Computed properties of BaAlGaPo4 (I222)

This crystal was modelled from BaAl2Po4 (I422; itself a constructed crystal) by replacing 50% of the Al by Ga in an ordered pattern.

Our DFT code relaxed the cell in r2SCAN, with our DFT code's soft PAW datasets, plane waves to 600 eV, Gaussian smearing of 0.1 eV. A copy was also relaxed with the hybrid HSE06 (our DFT code) and PBEsol (our DFT code).

Computing times, on virtual CPUs of a shared Intel Xeon server
Method | k-points | One run
r2SCAN (our DFT code) | 7×7×7 | 5.2 min on 2 CPUs
PBEsol (our DFT code) | 7×7×7 | 3.9 min on 2 CPUs
MS0 (VASP) | 7×7×7 | not given
r2SCAN+rVV10 (our DFT code) | 7×7×7 | 2.8 min on 2 CPUs
DD-r2SCANH (our DFT code) | 4×4×4 | 2.2 min on 6 CPUs
HSE06 (our DFT code) | 3×3×3 | 3.4 min on 2 CPUs
One run is the wall time to compute the 7-atom cell from scratch, at fixed geometry with those k-points, plus any analysis of its bands, orbitals and charges, which differs between methods. One run of DD-r2SCANH (our DFT code) leaves out the run for its permittivity. Semilocal runs correct the energies, forces and stresses of HSE06 (our DFT code) for a coarse k-mesh, and a single run's time leaves them out.

Spin-orbit coupling splits the 6p bands of Po by 2 eV or more, so the gaps, masses and densities of states of a method without it are rough. The HSE06 k-mesh is coarse, which can put its gap about 0.05 eV off.

The crystal is orthorhombic (I222). Its primitive cell in extended XYZ format, in Å:
7
Lattice="-4.4271 4.3996 3.4606 4.4271 -4.3996 3.4606 4.4271 4.3996 -3.4606" pbc="T T T"
Ga 0 4.4 0
Al 4.427 0 0
Ba 0 0 0
Po 1.506 5.904 1.737
Po 2.922 1.504 1.724
Po -1.506 2.895 1.737
Po 5.933 -1.504 1.724

Ba has 8 Po at 3.70 to 3.71 Å; Al has 4 Po at 2.74 Å; Ga has 4 Po at 2.75 Å.

Band gap (eV): r2SCAN gives 0.74, HSE06 gives 0.98, PBEsol gives 0.08
Formation energy (eV/atom): r2SCAN gives −0.765, HSE06 gives −0.784, PBEsol gives −0.572
Volume per atom (Å³): r2SCAN gives 38.52, HSE06 gives 38.19, PBEsol gives 36.15
Harmonic-mean electron mass (m_e): r2SCAN gives 0.247, HSE06 gives 0.235
Harmonic-mean hole mass (m_e): r2SCAN gives 0.24, HSE06 gives 0.22

In r2SCAN the gap is indirect; the valence edge is mainly Po p; the conduction edge is mainly Po p and Ga s.

At 0 K, r2SCAN finds no imaginary vibration at the zone centre.